Relaxed structures from a DFT study of these cases:
- HCOOH adsorbed on methylated amorphous SiO2 (a model of SiOCH), with 2.8 Si-CH3 and 1.4 OH per nm²
- the reaction OH* + HCOOH → O2CH* + H2O on methylated amorphous SiO2 (a model of SiOCH), with 2.8 Si-CH3 and 1.4 OH per nm²
- the reaction HCOOH → O2CH* + H* (by O-H scission, opening one of the surface's Si-O bonds) on methylated amorphous SiO2 (a model of SiOCH), with 2.8 Si-CH3 and 1.4 OH per nm²
- the reaction HCOOH → CH2O2(CH3)* (in which the surface's Si-C bond parts, with what it took from the surface in brackets) on methylated amorphous SiO2 (a model of SiOCH), with 2.8 Si-CH3 and 1.4 OH per nm²

They can include metastable forms and reference structures, such as a clean host or a free molecule. Learned potentials proposed many of the starting structures, and made any amorphous part.

A slab (C4H20O56Si29), relaxed in r2SCAN+rVV10 with the first 34 atoms held:
109
Lattice="12.0481 0 0 -0.1842 12.0409 0 0 0 30" pbc="T T F"
H 6.495 8.504 6
H 1.397 2.37 6.221
H 5.891 4.253 6.189
H 11.44 11.547 6.235
O 0.269 11.591 6.618
O 0.771 2.226 6.933
O 8.161 3.645 7.092
H 10.633 4.226 7.212
Si 6.606 3.958 7.436
Si 6.571 8.685 7.449
Si 0.771 0.764 7.654
O 7.192 10.182 7.744
H 2.94 4.14 7.884
Si 9.444 3.98 8.027
O 5.941 2.668 8.148
O 7.549 7.546 8.092
O 5.076 8.57 8.086
O 2.237 0.405 8.21
O 6.488 5.182 8.481
O 9.145 0.083 8.704
O 11.695 0.874 8.784
O 9.067 5.368 8.81
O 3.884 10.753 8.875
O 9.703 2.679 8.951
Si 7.654 6.183 8.968
Si 7.948 10.878 9.001
Si 3.326 0.06 9.346
Si 10.2 1.178 9.301
Si 4.285 9.267 9.312
O 8.806 9.659 9.647
O 2.968 8.441 9.835
O 6.863 11.426 10.101
O 5.329 9.28 10.562
O 2.308 11.819 10.685
Si 3.014 4.297 9.331
O 3.01 5.892 9.47
O 4.473 1.164 9.663
Si 5.367 2.515 9.67
O 4.383 3.745 9.99
O 1.801 3.596 10.151
O 7.305 6.466 10.516
Si 2.85 7.024 10.581
O 6.538 2.628 10.808
O 10.324 1.084 10.904
Si 9.202 9.481 11.212
O 1.41 6.794 11.294
O 11.728 3.255 11.549
O 10.682 10.028 11.475
O 4.136 7.033 11.583
Si 1.299 3.314 11.668
O 9.018 7.969 11.721
Si 7.092 11.466 11.715
Si 10.468 2.326 11.933
O 9.043 3.151 11.877
Si 4.968 8.402 11.918
Si 7.577 2.413 12.038
Si 7.673 7.093 11.952
Si 2.008 0.294 12.132
O 7.928 0.847 12.065
O 8.182 10.356 12.097
O 1.969 1.928 12.216
O 0.318 11.83 12.336
O 6.408 7.969 12.518
O 1.688 4.574 12.644
O 5.863 11.26 12.743
Si 1.16 6.121 12.755
Si 11.438 10.599 12.779
O 3.971 9.247 12.866
O 7.997 5.964 13.034
O 0.278 9.348 13.28
O 2.737 11.62 13.264
O 10.764 1.801 13.419
O 11.701 6.128 13.358
O 7.067 2.764 13.537
H 9.212 3.891 13.741
O 1.935 7.169 13.744
O 10.418 11.23 13.891
Si 3.354 10.279 13.956
Si 1.135 8.475 14.346
Si 5.964 11.245 14.41
Si 10.309 0.687 14.504
O 9.17 4.281 14.624
Si 8.501 5.773 14.574
H 7.058 9.114 14.72
H 8.276 10.381 14.717
O 8.77 1.018 14.832
O 6.219 0.729 14.922
Si 7.37 1.868 14.907
Si 11.299 6.48 14.937
O 2.258 9.505 14.881
O 4.53 10.71 14.949
O 9.709 6.812 14.95
C 7.273 10.131 15.052
O 0.058 7.856 15.381
H 6.246 5.434 15.467
H 11.475 4.156 15.721
C 7.104 6.053 15.732
H 6.793 7.098 15.673
O 11.133 0.865 15.885
H 11.931 0.351 16.014
H 0.872 5.106 16.124
C 11.829 5.127 16.063
H 7.25 10.148 16.145
C 7.224 2.769 16.495
H 6.288 3.325 16.552
H 8.056 3.441 16.684
H 7.378 5.847 16.766
H 11.449 5.294 17.074
H 7.203 2.011 17.282

A slab (C5H22O58Si29), relaxed in r2SCAN+rVV10 with the first 34 atoms held:
114
Lattice="12.0481 0 0 -0.1842 12.0409 0 0 0 30" pbc="T T F"
H 6.495 8.504 6
H 1.397 2.37 6.221
H 5.891 4.253 6.189
H 11.44 11.547 6.236
O 0.269 11.59 6.618
O 0.771 2.226 6.933
O 8.161 3.645 7.092
H 10.634 4.226 7.212
Si 6.606 3.958 7.436
Si 6.571 8.685 7.449
Si 0.771 0.764 7.654
O 7.192 10.182 7.744
H 2.94 4.14 7.884
Si 9.444 3.98 8.027
O 5.941 2.668 8.148
O 7.549 7.546 8.092
O 5.076 8.57 8.086
O 2.237 0.405 8.21
O 6.488 5.182 8.481
O 9.145 0.083 8.704
O 11.695 0.874 8.784
O 9.067 5.368 8.81
O 3.884 10.753 8.875
O 9.703 2.679 8.951
Si 7.654 6.183 8.968
Si 7.948 10.878 9.001
Si 3.326 0.06 9.347
Si 10.2 1.178 9.301
Si 4.285 9.267 9.312
O 8.806 9.659 9.647
O 2.968 8.441 9.835
O 6.863 11.426 10.101
O 5.329 9.28 10.562
O 2.308 11.819 10.685
Si 3.009 4.295 9.332
O 3.008 5.891 9.468
O 4.472 1.165 9.661
Si 5.367 2.516 9.677
O 4.38 3.747 9.99
O 1.797 3.594 10.153
O 7.279 6.504 10.499
Si 2.843 7.022 10.578
O 6.511 2.632 10.843
O 10.329 1.086 10.903
Si 9.19 9.463 11.22
O 1.405 6.79 11.289
O 11.713 3.271 11.548
O 10.688 9.939 11.512
O 4.129 7.038 11.583
Si 1.281 3.316 11.667
Si 7.091 11.472 11.71
O 9.028 3.159 11.789
O 8.964 7.958 11.793
Si 10.442 2.349 11.925
Si 4.928 8.429 11.917
Si 7.585 7.099 11.956
Si 1.992 0.286 12.131
O 7.904 0.853 12.091
Si 7.592 2.431 12.05
O 8.196 10.374 12.09
O 1.927 1.917 12.214
O 0.321 11.767 12.33
O 6.364 8.016 12.533
O 1.689 4.572 12.643
O 5.848 11.216 12.706
Si 1.179 6.125 12.762
O 3.913 9.272 12.838
Si 11.439 10.553 12.808
O 7.799 5.94 13.034
H 5.211 4.59 13.314
O 2.727 11.644 13.28
O 10.731 1.804 13.407
O 11.726 6.155 13.369
O 0.253 9.305 13.365
O 7.155 2.799 13.573
O 1.991 7.171 13.723
H 9.586 7.59 13.76
O 10.412 11.22 13.889
Si 3.348 10.3 13.959
C 5.398 5.05 14.285
H 4.766 5.939 14.361
Si 1.189 8.446 14.387
Si 5.963 11.259 14.369
Si 10.31 0.683 14.495
Si 7.161 5.553 14.483
H 8.283 10.409 14.637
O 9.762 7.33 14.673
O 6.19 0.762 14.803
O 8.775 0.992 14.86
Si 7.383 1.853 14.929
Si 11.203 6.61 14.885
H 7.054 9.167 14.863
O 2.281 9.513 14.901
O 4.546 10.708 14.932
H 5.072 4.347 15.054
C 7.299 10.212 15.052
O 8.262 4.619 15.213
O 7.034 6.938 15.463
O 0.203 7.762 15.464
H 10.722 4.325 15.62
O 11.16 0.871 15.86
H 11.975 0.38 15.972
C 11.22 5.195 16.046
H 8.472 4.99 16.094
H 7.34 10.373 16.132
H 0.209 4.928 16.263
C 7.189 2.532 16.631
C 7.62 7.145 16.633
H 6.424 3.302 16.714
H 8.119 2.923 17.035
H 10.736 5.452 16.99
H 7.438 8.162 16.998
H 6.874 1.685 17.246
O 8.264 6.334 17.261

A slab (C5H22O58Si29), relaxed in r2SCAN+rVV10 with the first 34 atoms held:
114
Lattice="12.0481 0 0 -0.1842 12.0409 0 0 0 30" pbc="T T F"
H 6.495 8.504 6
H 1.397 2.37 6.221
H 5.891 4.253 6.189
H 11.44 11.547 6.236
O 0.269 11.59 6.618
O 0.771 2.226 6.933
O 8.161 3.645 7.092
H 10.634 4.226 7.212
Si 6.606 3.958 7.436
Si 6.571 8.685 7.449
Si 0.771 0.764 7.654
O 7.192 10.182 7.744
H 2.94 4.14 7.884
Si 9.444 3.98 8.027
O 5.941 2.668 8.148
O 7.549 7.546 8.092
O 5.076 8.57 8.086
O 2.237 0.405 8.21
O 6.488 5.182 8.481
O 9.145 0.083 8.704
O 11.695 0.874 8.784
O 9.067 5.368 8.81
O 3.884 10.753 8.875
O 9.703 2.679 8.951
Si 7.654 6.183 8.968
Si 7.948 10.878 9
Si 3.326 0.06 9.346
Si 10.2 1.178 9.301
Si 4.285 9.267 9.312
O 8.806 9.659 9.647
O 2.968 8.441 9.835
O 6.863 11.426 10.101
O 5.329 9.28 10.562
O 2.308 11.819 10.685
Si 3.019 4.299 9.331
O 3.02 5.894 9.468
O 4.473 1.164 9.663
Si 5.368 2.513 9.67
O 4.386 3.745 9.991
O 1.808 3.603 10.158
O 7.308 6.464 10.516
Si 2.853 7.023 10.581
O 6.537 2.624 10.81
O 10.327 1.086 10.903
Si 9.204 9.483 11.213
O 1.412 6.78 11.29
O 11.729 3.255 11.542
O 10.676 10.042 11.487
O 4.136 7.036 11.587
Si 1.299 3.315 11.67
O 9.026 7.968 11.717
Si 7.097 11.47 11.714
Si 10.466 2.33 11.93
O 9.041 3.157 11.867
Si 4.976 8.401 11.921
Si 7.581 2.413 12.036
Si 7.683 7.09 11.95
Si 2.007 0.291 12.131
O 7.941 0.848 12.059
O 8.17 10.346 12.097
O 1.968 1.929 12.227
O 0.319 11.834 12.345
O 6.417 7.963 12.516
O 1.68 4.568 12.661
O 5.868 11.282 12.748
Si 1.155 6.122 12.757
Si 11.427 10.615 12.799
O 4.003 9.247 12.89
O 8.01 5.958 13.03
O 2.763 11.614 13.235
O 0.263 9.358 13.296
O 10.753 1.822 13.42
O 11.695 6.123 13.359
O 7.071 2.753 13.538
O 1.925 7.176 13.741
H 9.232 3.887 13.752
O 10.401 11.256 13.892
Si 3.354 10.282 13.961
Si 1.128 8.482 14.352
Si 5.966 11.252 14.41
Si 10.321 0.713 14.528
O 9.16 4.273 14.635
Si 8.497 5.768 14.575
H 7.06 9.126 14.701
H 8.274 10.397 14.737
O 8.76 1.001 14.841
O 6.2 0.743 14.94
Si 7.381 1.874 14.914
Si 11.296 6.48 14.939
O 2.264 9.5 14.877
O 9.705 6.804 14.958
O 4.52 10.753 14.954
O 3.678 2.187 15.136
C 7.268 10.137 15.056
H 4.185 1.358 15.237
H 1.832 2.929 15.17
C 2.385 1.995 15.333
H 6.227 5.447 15.425
O 0.059 7.849 15.387
O 1.867 0.947 15.648
H 11.466 4.153 15.733
C 7.087 6.051 15.715
H 6.792 7.101 15.665
H 0.073 0.864 15.86
O 11.147 0.918 15.886
H 0.877 5.108 16.109
C 11.833 5.125 16.062
H 7.231 10.134 16.148
C 7.219 2.777 16.5
H 6.296 3.355 16.536
H 8.063 3.429 16.704
H 7.34 5.828 16.752
H 11.472 5.3 17.078
H 7.167 2.021 17.286

A slab (C4H20O56Si29), relaxed in r2SCAN+rVV10 with the first 34 atoms held:
109
Lattice="12.0481 0 0 -0.1842 12.0409 0 0 0 30" pbc="T T F"
H 6.495 8.504 6
H 1.397 2.37 6.221
H 5.891 4.253 6.189
H 11.44 11.547 6.236
O 0.269 11.59 6.618
O 0.771 2.226 6.933
O 8.161 3.645 7.092
H 10.634 4.226 7.212
Si 6.606 3.958 7.436
Si 6.571 8.685 7.449
Si 0.771 0.764 7.654
O 7.192 10.182 7.744
H 2.94 4.14 7.884
Si 9.444 3.98 8.027
O 5.941 2.668 8.148
O 7.549 7.546 8.092
O 5.076 8.57 8.086
O 2.237 0.405 8.21
O 6.488 5.182 8.481
O 9.145 0.083 8.704
O 11.695 0.874 8.784
O 9.067 5.368 8.81
O 3.884 10.753 8.875
O 9.703 2.679 8.951
Si 7.654 6.183 8.968
Si 7.948 10.878 9
Si 3.326 0.06 9.346
Si 10.2 1.178 9.301
Si 4.285 9.267 9.312
O 8.806 9.659 9.647
O 2.968 8.441 9.835
O 6.863 11.426 10.101
O 5.329 9.28 10.562
O 2.308 11.819 10.685
Si 3.016 4.298 9.331
O 3.013 5.893 9.468
O 4.473 1.163 9.661
Si 5.366 2.514 9.669
O 4.384 3.745 9.99
O 1.802 3.599 10.151
O 7.306 6.462 10.516
Si 2.85 7.023 10.58
O 6.536 2.623 10.809
O 10.323 1.087 10.904
Si 9.203 9.48 11.212
O 1.407 6.792 11.287
O 11.726 3.262 11.54
O 10.682 10.025 11.477
O 4.136 7.031 11.582
Si 1.298 3.315 11.666
O 9.018 7.967 11.72
Si 7.092 11.465 11.714
Si 10.466 2.335 11.925
O 9.038 3.156 11.87
Si 4.967 8.402 11.919
Si 7.577 2.41 12.037
Si 7.673 7.091 11.952
Si 2.005 0.293 12.134
O 7.933 0.845 12.071
O 8.178 10.351 12.096
O 1.964 1.928 12.213
O 0.315 11.83 12.332
O 6.408 7.964 12.517
O 1.682 4.575 12.644
O 5.861 11.261 12.739
Si 1.155 6.124 12.75
Si 11.434 10.603 12.783
O 3.974 9.248 12.867
O 8.002 5.961 13.035
O 11.693 6.13 13.349
O 0.27 9.353 13.292
O 2.738 11.615 13.26
O 10.759 1.821 13.416
O 7.07 2.761 13.539
O 1.927 7.17 13.742
H 9.204 3.883 13.754
O 10.394 11.239 13.873
Si 3.352 10.279 13.959
Si 1.133 8.479 14.352
Si 5.966 11.238 14.405
Si 10.322 0.691 14.492
O 9.16 4.277 14.636
Si 8.495 5.773 14.577
H 7.089 9.114 14.658
H 8.284 10.401 14.736
O 6.236 0.719 14.923
O 8.789 1.041 14.857
Si 7.373 1.868 14.909
Si 11.298 6.483 14.929
O 2.264 9.497 14.882
O 4.533 10.709 14.947
O 9.707 6.805 14.957
C 7.277 10.12 15.036
H 6.226 5.464 15.436
O 0.06 7.847 15.385
H 11.453 4.158 15.678
C 7.093 6.058 15.726
H 6.806 7.111 15.687
O 11.265 0.755 15.805
C 11.833 5.113 16.038
H 0.876 5.071 16.075
H 7.227 10.095 16.127
H 11.192 1.524 16.373
C 7.202 2.773 16.495
H 6.27 3.338 16.531
H 8.032 3.441 16.701
H 7.348 5.823 16.76
H 11.473 5.274 17.057
H 7.154 2.016 17.282
